Relaxed structures: P-3m1 CaMg2Sb2(10-11) on C2/c Nb2O5(100)

2 cells of CaMg2Sb2(10-11) on 3 of Nb2O5(100), with [1-210] along [010]; the film is strained by +4.7% and −2.7% in the plane and −0.5% along its normal. The learned potential PET-MAD placed the film on the substrate, for up to three pairs of terminations. DFT then relaxed up to 6 Å on each side of the interface, with the rest of the substrate held and the rest of the film rigid, and the same atoms of each slab alone.

The interface (14 Ca, 28 Mg, 36 Nb, 90 O and 28 Sb atoms), relaxed in r2SCAN+rVV10:
196
Lattice="4.868 0 0 0 16.6342 0 0 0 56" pbc="T T F"
O 4.728 2.349 7.101
O 0.142 5.122 7.105
O 4.728 7.894 7.101
O 0.142 10.666 7.105
O 4.728 13.438 7.101
O 0.142 16.211 7.105
Nb 3.782 0.767 7.903
O 2.331 2.125 7.887
Nb 1.077 3.539 7.902
O 2.537 4.896 7.884
Nb 3.782 6.312 7.903
O 2.331 7.67 7.887
Nb 1.077 9.084 7.902
O 2.537 10.441 7.884
Nb 3.782 11.857 7.903
O 2.331 13.214 7.887
Nb 1.077 14.629 7.902
O 2.537 15.986 7.884
O 4.353 0.87 9.694
O 0.513 3.641 9.694
O 4.353 6.415 9.694
O 0.513 9.186 9.694
O 4.353 11.959 9.694
O 0.513 14.73 9.694
O 2.152 0.005 11.03
O 2.714 2.777 11.03
O 2.152 5.55 11.03
O 2.714 8.322 11.03
O 2.152 11.095 11.03
O 2.714 13.867 11.03
Nb 3.685 1.32 11.431
Nb 1.184 4.093 11.431
Nb 3.685 6.865 11.431
Nb 1.184 9.637 11.431
Nb 3.685 12.41 11.431
Nb 1.184 15.182 11.431
O 0.352 2.2 12.237
O 4.516 4.972 12.237
O 0.352 7.744 12.237
O 4.516 10.517 12.237
O 0.352 13.289 12.237
O 4.516 16.061 12.237
O 2.786 1.142 13.329
O 2.082 3.915 13.329
O 2.786 6.687 13.329
O 2.082 9.459 13.329
O 2.786 12.232 13.329
O 2.082 15.004 13.329
Nb 1.259 2.033 14.144
Nb 3.609 4.805 14.144
Nb 1.259 7.578 14.144
Nb 3.609 10.35 14.144
Nb 1.259 13.122 14.144
Nb 3.609 15.895 14.144
O 0.276 0.571 14.526
O 4.592 3.344 14.526
O 0.276 6.116 14.526
O 4.592 8.888 14.526
O 0.276 11.661 14.526
O 4.592 14.433 14.526
O 1.948 2.5 15.866
O 2.92 5.272 15.866
O 1.948 8.045 15.866
O 2.92 10.817 15.866
O 1.948 13.589 15.866
O 2.92 16.362 15.866
O 4.592 1.657 17.205
O 0.276 4.429 17.205
O 4.592 7.201 17.205
O 0.276 9.974 17.205
O 4.592 12.746 17.205
O 0.276 15.518 17.205
Nb 3.609 0.195 17.587
Nb 1.259 2.967 17.587
Nb 3.609 5.739 17.587
Nb 1.259 8.512 17.587
Nb 3.609 11.284 17.587
Nb 1.259 14.057 17.587
O 2.082 1.086 18.403
O 2.786 3.858 18.403
O 2.082 6.63 18.403
O 2.786 9.403 18.403
O 2.082 12.175 18.403
O 2.786 14.947 18.403
O 4.521 0.022 19.52
O 0.366 2.796 19.491
O 4.526 5.593 19.503
O 0.347 8.339 19.52
O 4.503 11.113 19.491
O 0.342 13.91 19.503
Nb 3.679 3.693 20.222
Nb 1.189 12.01 20.222
Nb 1.19 0.912 20.302
Nb 3.678 9.229 20.302
Nb 1.156 6.484 20.396
Nb 3.712 14.801 20.396
O 2.734 2.233 20.692
O 2.162 5.021 20.723
O 2.695 7.768 20.723
O 2.134 10.55 20.692
O 2.707 13.338 20.723
O 2.173 16.085 20.723
O 4.429 4.232 21.929
O 0.439 12.549 21.929
O 0.531 1.325 22.034
O 4.337 9.642 22.034
O 0.555 6.91 22.191
O 4.313 15.227 22.191
O 2 3.271 23.367
O 2.868 11.588 23.367
Nb 3.603 4.217 23.58
Nb 1.265 12.534 23.58
Nb 1.216 1.528 23.804
Nb 3.652 9.845 23.804
O 2.506 5.875 23.855
O 2.362 14.193 23.855
O 2.685 0.44 23.983
O 2.183 8.758 23.982
Nb 0.98 6.896 24.074
Nb 3.888 15.213 24.073
O 4.356 2.698 24.372
O 0.512 11.015 24.372
O 0.187 0.109 24.64
O 4.682 8.426 24.64
O 4.797 5.438 24.709
O 0.071 13.755 24.709
Mg 3.763 1.29 25.732
Mg 1.105 9.607 25.732
Sb 1.555 2.765 26.716
Sb 3.313 11.082 26.716
Ca 4.049 5.019 26.956
Ca 0.819 13.337 26.956
Sb 1.456 7.159 27.261
Sb 3.413 15.476 27.262
Mg 1.075 0.235 28.017
Mg 3.795 8.551 28.018
Mg 1.329 3.176 29.503
Mg 3.539 11.493 29.503
Sb 3.748 4.577 30.187
Sb 1.12 12.894 30.187
Ca 1.293 6.773 30.474
Ca 3.575 15.09 30.473
Sb 1.193 0.642 30.849
Sb 3.675 8.959 30.849
Mg 3.651 2.031 31.544
Mg 1.216 10.348 31.544
Mg 3.653 5.016 32.995
Mg 1.219 13.333 32.995
Sb 1.216 6.414 33.717
Sb 3.651 14.731 33.717
Ca 1.217 0.287 34.037
Ca 3.651 8.604 34.037
Sb 3.652 2.481 34.359
Sb 1.218 10.799 34.359
Mg 1.216 3.879 35.081
Mg 3.651 12.196 35.081
Mg 1.219 6.864 36.532
Mg 3.653 15.181 36.532
Sb 3.651 8.262 37.253
Sb 1.216 16.579 37.253
Ca 3.651 2.135 37.573
Ca 1.217 10.452 37.573
Sb 1.218 4.329 37.896
Sb 3.652 12.646 37.896
Mg 3.651 5.727 38.617
Mg 1.216 14.044 38.617
Mg 1.219 0.395 40.069
Mg 3.653 8.712 40.069
Sb 3.651 1.792 40.79
Sb 1.216 10.109 40.79
Ca 1.217 3.983 41.11
Ca 3.651 12.3 41.11
Sb 3.652 6.177 41.433
Sb 1.218 14.494 41.433
Mg 1.216 7.575 42.154
Mg 3.651 15.892 42.154
Mg 3.653 2.242 43.605
Mg 1.219 10.559 43.605
Sb 1.216 3.64 44.327
Sb 3.651 11.957 44.327
Ca 3.653 5.804 44.676
Ca 1.219 14.122 44.676
Sb 1.218 8.028 44.962
Sb 3.652 16.346 44.962
Mg 1.22 1.122 45.711
Mg 3.654 9.439 45.711
Mg 1.224 4.129 47.123
Mg 3.658 12.446 47.123
Sb 3.655 5.494 47.934
Sb 1.221 13.811 47.934
Ca 1.222 7.62 48.074
Ca 3.656 15.937 48.074
Sb 1.225 1.51 48.557
Sb 3.659 9.827 48.557
Mg 3.658 2.898 48.846
Mg 1.224 11.215 48.846

The strained slab of P-3m1 CaMg2Sb2(10-11) alone (14 Ca, 28 Mg and 28 Sb atoms), relaxed in r2SCAN+rVV10:
70
Lattice="4.868 0 0 0 16.6342 0 0 0 35.84" pbc="T T F"
Mg 3.649 1.474 6.648
Mg 1.215 9.791 6.648
Sb 1.215 2.866 6.93
Sb 3.649 11.184 6.93
Ca 3.648 5.064 7.431
Ca 1.214 13.381 7.431
Sb 1.215 7.192 7.555
Sb 3.649 15.509 7.555
Mg 1.215 0.238 8.379
Mg 3.649 8.555 8.378
Mg 1.216 3.251 9.784
Mg 3.65 11.568 9.784
Sb 3.65 4.645 10.53
Sb 1.216 12.962 10.53
Ca 1.216 6.868 10.82
Ca 3.65 15.185 10.82
Sb 1.216 0.734 11.179
Sb 3.65 9.051 11.179
Mg 3.65 2.108 11.88
Mg 1.216 10.425 11.88
Mg 3.652 5.093 13.332
Mg 1.218 13.41 13.332
Sb 1.216 6.49 14.053
Sb 3.65 14.807 14.053
Ca 1.216 0.364 14.373
Ca 3.65 8.681 14.373
Sb 3.651 2.558 14.696
Sb 1.217 10.875 14.696
Mg 1.216 3.956 15.417
Mg 3.65 12.273 15.417
Mg 1.218 6.941 16.868
Mg 3.652 15.258 16.868
Sb 1.216 0.021 17.59
Sb 3.65 8.338 17.59
Ca 3.65 2.212 17.91
Ca 1.216 10.529 17.91
Sb 1.217 4.406 18.232
Sb 3.651 12.723 18.232
Mg 3.65 5.804 18.954
Mg 1.216 14.121 18.954
Mg 1.218 0.471 20.405
Mg 3.652 8.788 20.405
Sb 3.65 1.869 21.126
Sb 1.216 10.186 21.126
Ca 1.216 4.059 21.446
Ca 3.65 12.376 21.446
Sb 3.651 6.254 21.769
Sb 1.217 14.571 21.769
Mg 1.216 7.651 22.49
Mg 3.65 15.968 22.49
Mg 3.652 2.319 23.942
Mg 1.218 10.636 23.942
Sb 1.216 3.717 24.663
Sb 3.65 12.034 24.663
Ca 3.652 5.881 25.012
Ca 1.218 14.198 25.012
Sb 1.217 8.105 25.298
Sb 3.651 16.422 25.298
Mg 1.219 1.198 26.047
Mg 3.653 9.515 26.047
Mg 1.223 4.206 27.459
Mg 3.657 12.523 27.459
Sb 3.654 5.57 28.271
Sb 1.22 13.887 28.271
Ca 1.222 7.697 28.411
Ca 3.656 16.014 28.411
Sb 1.224 1.587 28.893
Sb 3.658 9.904 28.893
Mg 3.657 2.975 29.182
Mg 1.223 11.292 29.182
